Relaxed surfaces of NbON (Pca21)

Miller indices refer to the conventional cell with roughly a = 5.1 Å, b = 4.9 Å, c = 4.9 Å. A slab's termination, or an adsorbate's site, needn't be the most stable one. Unless it was free, the lattice is the bulk crystal's, which may come from another functional.

A (010) slab (12 N, 12 Nb and 12 O atoms), relaxed in r2SCAN+rVV10:
36
Lattice="4.9837 0 0 0 5.1427 0 0 0 28.7536" pbc="T T F"
O 4.783 1.036 7.423
O 2.291 1.536 7.423
Nb 1.32 0.365 8.549
Nb 3.812 2.206 8.549
N 0.064 3.757 9.184
N 2.556 3.957 9.184
N 0.051 1.274 9.887
N 2.543 1.297 9.887
Nb 1.264 2.815 10.559
Nb 3.755 4.899 10.559
O 3.221 3.254 11.592
O 0.729 4.46 11.592
O 3.253 0.661 12.314
O 0.761 1.911 12.314
Nb 1.283 0.198 13.334
Nb 3.775 2.374 13.334
N 0.065 3.79 14.136
N 2.556 3.924 14.136
N 0.065 1.219 14.617
N 2.556 1.352 14.617
Nb 1.283 2.769 15.42
Nb 3.775 4.945 15.42
O 3.253 3.232 16.44
O 0.761 4.482 16.44
O 3.221 0.682 17.161
O 0.729 1.889 17.161
Nb 1.264 0.244 18.194
Nb 3.755 2.328 18.194
N 0.051 3.846 18.867
N 2.543 3.869 18.867
N 0.064 1.186 19.57
N 2.556 1.385 19.57
Nb 1.32 2.937 20.205
Nb 3.812 4.778 20.205
O 4.783 3.607 21.331
O 2.291 4.107 21.331

A (111) slab (32 N, 32 Nb and 32 O atoms), relaxed in r2SCAN+rVV10 with the first 36 atoms held:
96
Lattice="7.0819 0 0 0.3873 12.2209 0 0 0 26.3146" pbc="T T F"
N 6.688 3.735 11.34
N 3.341 9.846 11.34
Nb 4.972 2.499 11.713
Nb 1.625 8.61 11.713
Nb 1.212 2.633 11.901
Nb 7.031 5.66 11.861
Nb 4.947 8.743 11.901
Nb 3.684 11.77 11.861
Nb 3.272 5.793 12.05
Nb 7.006 11.904 12.05
O 1.572 0.433 12.09
O 5.307 6.544 12.09
N 1.717 4.61 12.573
N 5.452 10.72 12.573
N 6.526 1.614 12.657
N 3.179 7.725 12.657
O 4.369 3.997 12.808
O 1.022 10.108 12.808
O 3.875 1.19 13.157
O 0.527 7.301 13.157
N 1.555 2.489 13.889
O 6.671 4.754 13.875
N 5.29 8.599 13.889
O 3.324 10.865 13.875
N 3.341 5.781 14.224
N 7.076 11.892 14.224
Nb 1.625 4.545 14.597
Nb 5.359 10.655 14.597
Nb 7.031 1.595 14.745
Nb 3.684 7.705 14.745
Nb 4.947 4.679 14.785
Nb 1.6 10.789 14.785
Nb 3.272 1.729 14.933
Nb 7.006 7.839 14.933
O 5.307 2.479 14.974
O 1.96 8.589 14.974
O 0.294 2.555 7.764
N 4.959 4.544 8.065
O 2.928 6.717 8.146
N 1.584 10.694 8.065
O 6.164 0.38 8.183
N 2.922 1.767 8.237
N 6.692 7.807 8.215
Nb 1.135 0.743 8.631
O 5.067 10.436 8.74
Nb 5.14 6.604 8.846
Nb 7.184 9.751 8.943
Nb 4.505 0.624 9.037
Nb 3.456 3.665 8.967
Nb 6.644 3.669 9.04
O 1.606 4.493 8.98
Nb 1.293 6.734 9.015
Nb 3.199 10.053 9.227
N 5.081 2.527 9.665
N 1.708 8.704 9.667
N 6.566 5.734 9.773
N 3.071 11.938 9.785
O 4.393 7.995 9.925
O 0.614 1.699 10.109
O 3.887 5.178 10.318
O 7.429 11.147 10.321
N 4.898 0.421 10.973
O 2.928 2.694 10.971
N 1.58 6.564 10.99
O 6.659 8.737 10.999
N 1.758 0.521 15.418
N 3.193 3.662 15.533
N 5.429 6.663 15.484
N 6.883 9.748 15.548
O 1.045 6.072 15.674
O 4.838 12.194 15.681
O 0.541 3.286 16.004
O 4.188 9.482 16.019
O 6.703 0.803 16.687
N 5.402 4.482 16.718
O 3.277 6.866 16.759
N 1.8 10.7 16.829
N 3.348 1.708 17.111
N 7.034 7.748 17.084
Nb 1.8 0.52 17.481
Nb 5.009 0.632 17.634
Nb 5.332 6.502 17.581
Nb 1.481 6.647 17.632
Nb 0.362 9.663 17.607
Nb 3.882 3.719 17.663
Nb 7.113 3.604 17.806
Nb 3.511 9.653 17.829
O 2.009 4.424 17.886
O 6.4 11.08 18.299
N 3.705 11.58 18.328
N 5.383 2.461 18.43
N 7 5.546 18.401
O 4.808 8.358 18.391
O 1.041 1.947 18.5
N 1.888 8.603 18.47
O 4.263 5.342 18.755

A (100) slab (12 N, 12 Nb and 12 O atoms), relaxed in r2SCAN+rVV10:
36
Lattice="4.8688 0 0 0 4.9837 0 0 0 29.9852" pbc="T T F"
N 2.433 2.526 7.433
O 4.86 0.23 7.783
Nb 3.561 1.391 8.549
Nb 1.37 3.706 8.456
O 4.665 2.903 9.19
N 2.38 0.051 9.482
N 2.31 2.554 10.016
O 4.67 0.492 10.474
Nb 3.529 3.769 10.993
Nb 1.39 1.26 11.207
O 0.279 3.031 11.762
N 2.574 0.013 12.218
N 2.593 2.508 12.568
O 0.287 0.569 13.06
Nb 1.377 3.729 13.581
Nb 3.511 1.248 13.815
O 4.594 3.068 14.343
N 2.298 0.013 14.832
N 2.298 2.504 15.153
O 4.594 0.577 15.642
Nb 3.511 3.74 16.17
Nb 1.377 1.238 16.404
O 0.287 3.061 16.925
N 2.593 0.016 17.418
N 2.574 2.504 17.767
O 0.279 0.539 18.223
Nb 1.39 3.752 18.778
Nb 3.529 1.277 18.992
O 4.67 2.984 19.512
N 2.31 0.062 19.97
N 2.38 2.542 20.503
O 4.665 0.412 20.796
Nb 3.561 3.883 21.436
Nb 1.37 1.215 21.529
O 4.86 2.722 22.203
N 2.433 0.034 22.553

A (120) slab (20 N, 20 Nb and 20 O atoms), relaxed in r2SCAN+rVV10:
60
Lattice="4.9837 0 0 0 11.3796 0 0 0 28.0064" pbc="T T F"
O 3.793 10.808 7.001
O 1.067 2.869 8.398
Nb 3.652 10.486 8.676
N 2.391 8.933 9.133
N 4.916 8.992 9.305
O 3.382 5.464 9.512
Nb 3.661 7.561 9.57
N 4.976 0.166 9.847
Nb 1.104 1.878 9.801
N 2.494 0.379 9.908
O 0.599 6.693 10.281
Nb 1.174 10.036 10.474
Nb 3.596 4.299 10.938
N 4.798 2.601 11.208
N 2.347 2.713 11.255
O 3.138 7.556 11.367
Nb 3.627 0.883 11.491
O 3.074 10.15 11.7
O 0.637 8.799 11.886
Nb 1.117 6.733 12.022
O 0.512 0.079 12.275
N 4.909 4.938 12.268
N 2.395 5.144 12.32
Nb 1.156 3.435 12.739
Nb 3.641 8.83 13.024
O 2.966 0.919 13.288
N 4.88 7.149 13.624
N 2.417 7.335 13.704
Nb 3.626 5.612 13.921
O 0.474 2.149 13.985
O 2.966 3.463 14.021
Nb 1.134 0 14.086
N 4.909 9.657 14.302
N 2.388 9.843 14.383
O 0.475 4.693 14.718
Nb 1.149 8.161 14.982
Nb 3.647 2.177 15.267
N 4.887 0.468 15.686
N 2.417 0.675 15.739
O 3.004 5.534 15.731
Nb 3.609 10.259 15.984
O 3.129 8.193 16.12
O 0.582 6.842 16.306
Nb 1.135 4.729 16.516
O 0.646 9.436 16.64
N 4.839 2.899 16.751
N 2.306 3.012 16.799
Nb 1.105 1.313 17.068
Nb 3.666 6.956 17.533
O 3.09 10.299 17.725
N 0.002 5.233 18.098
Nb 3.596 3.735 18.205
N 2.485 5.447 18.159
Nb 1.169 9.43 18.436
O 0.89 0.148 18.495
N 2.424 8 18.702
N 4.882 8.059 18.874
Nb 1.16 6.506 19.331
O 3.559 2.743 19.609
O 1.301 6.184 21.005
